Relaxed structures: I4/mcm KN3(001) on R-3m LaCuO2(11-20)

3 cells of KN3(001) on 3 of LaCuO2(11-20), with [010] along [1-10-1]; the film is strained by +4.5% and −2.5% in the plane and +0.9% along its normal. The learned potential PET-MAD placed the film on the substrate, for up to three pairs of terminations. DFT then relaxed up to 6 Å on each side of the interface, with the rest of the substrate held and the rest of the film rigid, and the same atoms of each slab alone.

The interface (30 Cu, 36 K, 30 La, 108 N and 60 O atoms), relaxed in r2SCAN+rVV10:
264
Lattice="6.0539 0 0 -1.2224 18.534 0 0 0 53.76" pbc="T T F"
La 4.846 3.089 7.124
La 2.421 9.267 7.124
La -0.004 15.445 7.124
O 4.592 0.851 7.216
O 5.08 5.321 7.21
O 2.166 7.029 7.216
O 2.655 11.498 7.21
O -0.259 13.207 7.216
O 0.229 17.677 7.21
Cu 3.021 -0.001 7.275
Cu 0.596 6.177 7.275
Cu 4.224 12.355 7.275
O 0.127 2.484 8.92
Cu 1.815 3.084 8.948
O 3.503 3.688 8.916
La 3.621 6.175 8.869
O 3.755 8.662 8.92
Cu -0.61 9.262 8.948
O 1.078 9.866 8.916
La 1.196 12.353 8.869
O 1.33 14.84 8.92
Cu 3.018 15.44 8.948
O 4.706 16.044 8.916
La 4.824 18.531 8.869
Cu 3.025 0 10.844
O 4.971 5.516 10.848
Cu 0.6 6.178 10.844
O 2.546 11.694 10.848
Cu 4.228 12.356 10.844
O 0.12 17.872 10.848
O 4.707 0.663 10.852
La 4.844 3.09 10.879
O 2.282 6.841 10.852
La 2.419 9.268 10.879
O -0.144 13.019 10.852
La -0.006 15.446 10.879
La 0 0 12.757
O 0.139 2.431 12.757
Cu 1.814 3.089 12.757
O 3.489 3.747 12.757
La 3.629 6.178 12.757
O 3.768 8.609 12.757
Cu -0.611 9.267 12.757
O 1.064 9.925 12.757
La 1.203 12.356 12.757
O 1.343 14.787 12.757
Cu 3.017 15.445 12.757
O 4.692 16.102 12.757
Cu 3.027 0 14.673
O 4.702 0.657 14.673
La 4.841 3.089 14.673
O 4.981 5.52 14.673
Cu 0.602 6.178 14.673
O 2.276 6.835 14.673
La 2.416 9.267 14.673
O 2.555 11.698 14.673
Cu 4.23 12.356 14.673
O -0.149 13.014 14.673
La -0.01 15.445 14.673
O 0.13 17.876 14.673
La 0 0 16.589
O 0.139 2.432 16.589
Cu 1.814 3.089 16.589
O 3.489 3.747 16.589
La 3.629 6.178 16.589
O 3.768 8.609 16.589
Cu -0.611 9.267 16.589
O 1.064 9.925 16.589
La 1.203 12.356 16.589
O 1.343 14.787 16.589
Cu 3.017 15.445 16.589
O 4.692 16.102 16.589
Cu 3.027 0 18.505
O 4.702 0.657 18.505
La 4.841 3.089 18.505
O 4.981 5.52 18.505
Cu 0.602 6.178 18.505
O 2.276 6.835 18.505
La 2.416 9.267 18.505
O 2.555 11.698 18.505
Cu 4.23 12.356 18.505
O -0.149 13.014 18.505
La -0.01 15.445 18.505
O 0.13 17.876 18.505
La 0.021 -0.001 20.399
Cu 1.792 3.106 20.445
O 3.469 3.749 20.436
La 3.62 6.176 20.38
O 3.769 8.614 20.442
Cu -0.61 9.262 20.442
O 1.062 9.919 20.438
La 1.186 12.365 20.392
O 1.371 14.781 20.41
Cu 3.043 15.44 20.446
O 4.714 16.105 20.437
O 0.12 2.451 20.455
Cu 0.55 6.185 22.297
O 2.213 6.84 22.292
Cu 4.114 12.406 22.295
O -0.261 13.024 22.264
O 0.266 17.904 22.251
Cu 1.945 18.504 22.287
O 4.827 0.622 22.4
La 4.801 3.054 22.435
O 4.942 5.524 22.352
La 2.421 9.304 22.409
O 2.454 11.736 22.392
La 0.045 15.465 22.398
Cu 3.067 15.449 23.967
O 4.613 16.333 24.036
La 0.265 0.034 24.142
La 3.534 6.158 24.072
La 0.972 12.345 24.13
O 1.525 14.557 24.108
Cu 1.723 3.141 24.228
O 3.357 3.856 24.228
O 3.857 8.466 24.152
Cu -0.577 9.224 24.198
O 0.108 2.38 24.288
O 1.039 9.985 24.305
N 1.167 18.362 25.816
N 4.966 12.616 25.918
N 3.841 12.348 26.084
N 2.303 18.431 26.081
N 5.26 5.799 26.348
N 2.7 12.112 26.264
N 3.448 18.508 26.343
K 2.614 9.241 26.372
K 4.603 2.921 26.473
N 4.224 6.227 26.703
N 3.143 6.641 26.903
K 2.841 14.881 27.122
K 0.357 11.305 27.846
K -0.404 17.619 27.887
K 1.133 5.215 27.995
N -0.825 15.124 29.013
N 0.261 2.797 29.083
N 3.292 4.028 29.093
N 0.084 14.384 29.113
N 2.042 16.66 29.08
N 2.63 10.409 29.183
N 0.997 13.649 29.213
N 1.049 1.946 29.298
N -0.196 9.04 29.27
N 3.45 11.242 29.331
N 4.055 4.88 29.391
N 2.892 17.399 29.439
N 1.83 1.096 29.511
N 0.592 8.19 29.493
N 4.269 12.073 29.475
N 4.818 5.722 29.677
N 1.375 7.35 29.717
N 3.739 18.12 29.8
K 4.131 2.007 30.942
K 3.732 8.105 30.933
K 3.265 14.334 30.98
K 0.525 11.188 31.113
K 0.116 17.384 31.142
K 0.995 4.904 31.16
N 0.074 1.54 32.875
N 1.11 2.092 32.876
N 2.149 2.642 32.874
N 4.971 4.62 32.871
N 3.94 5.181 32.873
N 2.907 5.742 32.875
N -0.334 7.718 32.875
N 0.703 8.27 32.876
N 1.742 8.82 32.874
N 4.564 10.798 32.871
N 3.532 11.359 32.873
N 2.5 11.92 32.875
N -0.741 13.896 32.875
N 0.295 14.448 32.876
N 1.334 14.998 32.874
N 4.156 16.976 32.871
N 3.125 17.537 32.873
N 2.092 18.098 32.875
K 4.14 2.098 34.612
K 0.909 5.18 34.622
K 3.732 8.276 34.612
K 0.501 11.358 34.622
K 3.325 14.454 34.612
K 0.094 17.536 34.622
N 2.148 1.531 36.355
N 1.116 2.092 36.357
N 0.084 2.653 36.36
N 2.897 4.629 36.359
N 3.934 5.181 36.361
N 4.972 5.731 36.359
N 1.741 7.709 36.355
N 0.709 8.27 36.357
N -0.323 8.831 36.36
N 2.489 10.807 36.359
N 3.526 11.359 36.361
N 4.565 11.909 36.359
N 1.333 13.887 36.355
N 0.302 14.448 36.357
N -0.731 15.009 36.36
N 2.082 16.985 36.359
N 3.119 17.537 36.361
N 4.157 18.087 36.359
K 4.139 2.091 38.106
K 0.909 5.187 38.097
K 3.732 8.269 38.106
K 0.502 11.365 38.097
K 3.325 14.447 38.106
K 0.094 17.543 38.097
N 0.074 1.54 39.844
N 1.11 2.092 39.846
N 2.149 2.642 39.844
N 4.971 4.62 39.84
N 3.94 5.181 39.842
N 2.907 5.742 39.844
N -0.334 7.718 39.844
N 0.703 8.27 39.846
N 1.742 8.82 39.844
N 4.564 10.798 39.84
N 3.532 11.359 39.842
N 2.5 11.92 39.844
N -0.741 13.896 39.844
N 0.295 14.448 39.846
N 1.334 14.998 39.844
N 4.156 16.976 39.84
N 3.125 17.537 39.842
N 2.092 18.098 39.844
K 4.141 2.123 41.672
K 0.902 5.216 41.686
K 3.733 8.301 41.672
K 0.494 11.394 41.686
K 3.326 14.479 41.672
K 0.087 17.572 41.686
N 3.154 4.329 43.357
N 3.932 5.212 43.354
N 4.71 6.093 43.365
N 2.747 10.507 43.357
N 3.524 11.39 43.354
N 4.302 12.271 43.365
N 2.339 16.685 43.357
N 3.117 17.568 43.354
N 3.895 18.449 43.365
N 1.955 1.308 43.462
N 1.113 2.125 43.461
N 0.268 2.941 43.461
N 1.548 7.486 43.462
N 0.705 8.303 43.461
N -0.14 9.119 43.461
N 1.14 13.664 43.462
N 0.298 14.481 43.461
N -0.547 15.297 43.461
K 4.139 2.121 45.166
K 0.902 5.215 45.184
K 3.732 8.299 45.166
K 0.495 11.393 45.184
K 3.324 14.477 45.166
K 0.087 17.571 45.184
N 0.345 1.258 46.531
N 1.125 2.139 46.541
N 1.905 3.02 46.546
N -0.063 7.436 46.531
N 0.717 8.317 46.541
N 1.498 9.198 46.546
N -0.47 13.614 46.531
N 0.31 14.495 46.541
N 1.091 15.376 46.546

The strained slab of I4/mcm KN3(001) alone (36 K and 108 N atoms), relaxed in r2SCAN+rVV10:
144
Lattice="6.0539 0 0 -1.2224 18.534 0 0 0 33.6" pbc="T T F"
N 4.757 4.288 6.644
N 3.923 5.118 6.639
N 3.09 5.948 6.64
N 4.352 10.466 6.644
N 3.518 11.295 6.639
N 2.684 12.124 6.642
N 3.94 16.643 6.644
N 3.107 17.474 6.639
N 2.274 18.304 6.641
K 4.125 2.029 8.016
K 0.898 5.116 8.022
K 3.717 8.206 8.016
K 0.491 11.294 8.023
K 3.311 14.383 8.017
K 0.082 17.471 8.021
N 1.944 1.206 9.79
N 1.1 2.026 9.796
N 0.257 2.845 9.792
N 3.133 4.24 9.76
N 3.921 5.115 9.757
N 4.709 5.989 9.754
N 1.536 7.384 9.791
N 0.693 8.204 9.797
N -0.151 9.023 9.792
N 2.725 10.418 9.759
N 3.514 11.292 9.758
N 4.303 12.165 9.755
N 1.13 13.562 9.794
N 0.286 14.381 9.797
N -0.558 15.201 9.79
N 2.318 16.596 9.759
N 3.106 17.47 9.757
N 3.894 18.344 9.754
K 4.134 2.02 11.504
K 0.883 5.122 11.491
K 3.726 8.199 11.504
K 0.477 11.298 11.492
K 3.32 14.376 11.504
K 0.069 17.477 11.49
N 0.059 1.4 13.329
N 1.096 1.952 13.331
N 2.135 2.503 13.329
N 4.957 4.48 13.325
N 3.925 5.042 13.327
N 2.893 5.603 13.329
N -0.348 7.578 13.329
N 0.688 8.13 13.331
N 1.727 8.681 13.329
N 4.549 10.658 13.325
N 3.518 11.22 13.327
N 2.486 11.78 13.329
N -0.756 13.756 13.329
N 0.281 14.308 13.331
N 1.32 14.859 13.329
N 4.142 16.836 13.325
N 3.11 17.398 13.327
N 2.078 17.958 13.329
K 4.125 1.958 15.066
K 0.894 5.04 15.076
K 3.718 8.136 15.066
K 0.487 11.218 15.076
K 3.311 14.314 15.066
K 0.079 17.396 15.076
N 2.134 1.391 16.81
N 1.102 1.953 16.812
N 0.07 2.514 16.814
N 2.882 4.489 16.814
N 3.919 5.041 16.816
N 4.958 5.592 16.814
N 1.726 7.569 16.81
N 0.695 8.131 16.812
N -0.338 8.691 16.814
N 2.475 10.667 16.814
N 3.512 11.219 16.816
N 4.55 11.77 16.814
N 1.319 13.747 16.81
N 0.287 14.309 16.812
N -0.745 14.869 16.814
N 2.068 16.845 16.814
N 3.104 17.397 16.816
N 4.143 17.948 16.814
K 4.125 1.951 18.561
K 0.895 5.047 18.551
K 3.718 8.129 18.561
K 0.487 11.225 18.551
K 3.31 14.307 18.561
K 0.08 17.403 18.551
N 0.059 1.4 20.299
N 1.096 1.952 20.3
N 2.135 2.503 20.299
N 4.957 4.48 20.295
N 3.925 5.042 20.297
N 2.893 5.603 20.299
N -0.348 7.578 20.299
N 0.688 8.13 20.3
N 1.727 8.681 20.299
N 4.549 10.658 20.295
N 3.518 11.22 20.297
N 2.486 11.78 20.299
N -0.756 13.756 20.299
N 0.281 14.308 20.3
N 1.32 14.859 20.299
N 4.142 16.836 20.295
N 3.11 17.398 20.297
N 2.078 17.958 20.299
K 4.126 1.983 22.126
K 0.887 5.076 22.14
K 3.719 8.161 22.126
K 0.48 11.254 22.14
K 3.311 14.339 22.126
K 0.072 17.432 22.14
N 3.14 4.19 23.812
N 3.917 5.072 23.809
N 4.695 5.954 23.82
N 2.732 10.368 23.812
N 3.51 11.25 23.809
N 4.288 12.132 23.82
N 2.325 16.546 23.812
N 3.102 17.428 23.809
N 3.881 18.309 23.82
N 1.94 1.168 23.916
N 1.098 1.986 23.916
N 0.253 2.801 23.916
N 1.533 7.346 23.916
N 0.691 8.164 23.916
N -0.154 8.979 23.916
N 1.126 13.524 23.916
N 0.283 14.342 23.916
N -0.561 15.157 23.916
K 4.125 1.981 25.62
K 0.888 5.076 25.638
K 3.717 8.159 25.62
K 0.48 11.254 25.638
K 3.31 14.337 25.62
K 0.073 17.432 25.638
N 0.33 1.118 26.986
N 1.11 2 26.996
N 1.891 2.88 27
N -0.077 7.296 26.986
N 0.703 8.178 26.996
N 1.484 9.058 27
N -0.485 13.474 26.986
N 0.295 14.356 26.996
N 1.076 15.236 27
